Relaxed structures: Fm-3m Rh(110) on Pm-3m YMg(110)

2 cells of Rh(110) on 1 of YMg(110), with [001] along [001]; the film is strained by +0.2% and +0.2% in the plane and +0.1% along its normal. The learned potential PET-MAD placed the film on the substrate, for up to three pairs of terminations. DFT then relaxed up to 6 Å on each side of the interface, with the rest of the substrate held and the rest of the film rigid, and the same atoms of each slab alone.

The interface (5 Mg, 18 Rh and 5 Y atoms), relaxed in r2SCAN+rVV10:
28
Lattice="3.8025 0 0 0 5.3775 0 0 0 38.4" pbc="T T F"
Mg 1.899 2.679 7.491
Y 3.801 5.367 7.65
Mg 1.901 0 10.246
Y 3.798 2.687 10.159
Y 0 0 12.876
Mg 1.901 2.689 12.876
Y 3.801 2.692 15.436
Mg 1.899 0.003 15.729
Mg 1.894 2.732 18.132
Y 3.787 0.043 18.724
Rh 1.876 1.394 20.382
Rh 1.876 4.074 20.382
Rh 3.777 0.046 21.661
Rh 3.778 2.735 21.677
Rh 1.876 1.389 23.035
Rh 1.876 4.08 23.035
Rh 3.777 0.046 24.37
Rh 3.777 2.735 24.362
Rh 1.876 1.39 25.712
Rh 1.876 4.079 25.712
Rh 3.777 0.045 27.004
Rh 3.777 2.734 27.004
Rh 1.879 1.39 28.374
Rh 1.879 4.079 28.374
Rh 3.78 0.043 29.733
Rh 3.78 2.731 29.733
Rh 1.88 1.386 30.931
Rh 1.88 4.075 30.931

The slab of Pm-3m YMg(110) alone (5 Mg and 5 Y atoms), relaxed in r2SCAN+rVV10:
10
Lattice="3.8025 0 0 0 5.3775 0 0 0 24" pbc="T T F"
Mg 1.899 2.679 6.612
Y 3.801 5.367 6.771
Y 3.798 2.687 9.28
Mg 1.901 0 9.367
Y 0 0 11.997
Mg 1.901 2.689 11.997
Mg 1.901 0.005 14.618
Y 3.801 2.693 14.774
Y 0 0.006 17.22
Mg 1.901 2.695 17.477

The strained slab of Fm-3m Rh(110) alone (18 Rh atoms), relaxed in r2SCAN+rVV10:
18
Lattice="3.8025 0 0 0 5.3775 0 0 0 24" pbc="T T F"
Rh 1.871 1.391 6.771
Rh 1.871 4.079 6.771
Rh 3.772 0.046 7.981
Rh 3.772 2.735 7.981
Rh 1.87 1.391 9.33
Rh 1.87 4.08 9.33
Rh 3.772 0.047 10.685
Rh 3.772 2.736 10.685
Rh 1.87 1.391 12.011
Rh 1.87 4.08 12.011
Rh 3.771 0.047 13.303
Rh 3.771 2.735 13.303
Rh 1.873 1.392 14.673
Rh 1.873 4.081 14.673
Rh 3.774 0.044 16.032
Rh 3.774 2.733 16.032
Rh 1.874 1.387 17.23
Rh 1.874 4.076 17.23
